Relaxed point defects in Ga4SbAs3 (P-43m)

Each is one defect in a periodic cell, named by the atoms that it adds and removes. Nearby atoms may have rearranged, and its site needn't be the most stable one. Unless it was free, the lattice is the bulk crystal's, which may come from another functional.

One interstitial As atom (As19Ga24Sb6, atomic moments summing to 0.5 μB), loosely relaxed in r2SCAN+rVV10:
49
Lattice="-5.7645 -5.7645 5.7645 -5.7645 5.7645 5.7645 -5.7645 0 -11.5289" pbc="T T T"
Ga -7.176 1.418 -7.421
As -8.595 -2.6 -5.97
Sb -5.637 0.032 -5.856
As -8.594 2.711 -5.939
Ga -10.105 -3.782 -4.523
Ga -7.182 -1.357 -4.315
Ga -10.031 1.475 -4.315
Ga -12.931 4.271 -4.278
As -9.208 4.705 -3.308
As -11.568 -2.714 -2.892
As -5.636 -2.675 -2.857
As -8.639 0.036 -2.884
As -2.762 0.078 -2.868
As -5.686 2.792 -2.862
As -11.606 2.733 -2.847
Ga -15.77 -1.5 -1.486
Ga -4.145 -1.355 -1.467
Ga -13.138 1.448 -1.48
Ga -7.233 1.473 -1.468
Ga -10.09 -1.346 -1.443
Ga -7.093 -3.87 -1.286
Ga -10.086 3.911 -1.272
Sb -5.727 0.027 0.023
As -8.675 -2.685 0.103
Sb -11.648 0.043 0.12
Sb -17.162 0.05 0.06
As -8.595 2.732 0.172
Ga -12.953 -1.813 1.389
Ga -4.254 1.586 1.43
Ga -9.942 -4.281 1.485
Ga -7.232 4.295 1.513
Ga -7.236 -1.38 1.571
Ga -10.068 1.458 1.63
As -14.115 1.071 2.621
As -2.838 0.064 2.704
As -5.736 -2.824 2.866
As -5.743 2.914 2.883
As -8.639 0.033 2.977
Ga -4.249 -1.313 4.102
Ga -7.143 -4.242 4.309
Ga -10.04 -1.473 4.271
Ga -7.237 1.552 4.288
As -8.617 -2.834 5.726
Sb -11.57 0.032 5.72
Sb -5.758 0.02 5.716
As -8.603 2.932 5.763
Ga -7.297 -1.394 7.221
Ga -10.062 1.534 7.211
As -8.724 0.016 8.616
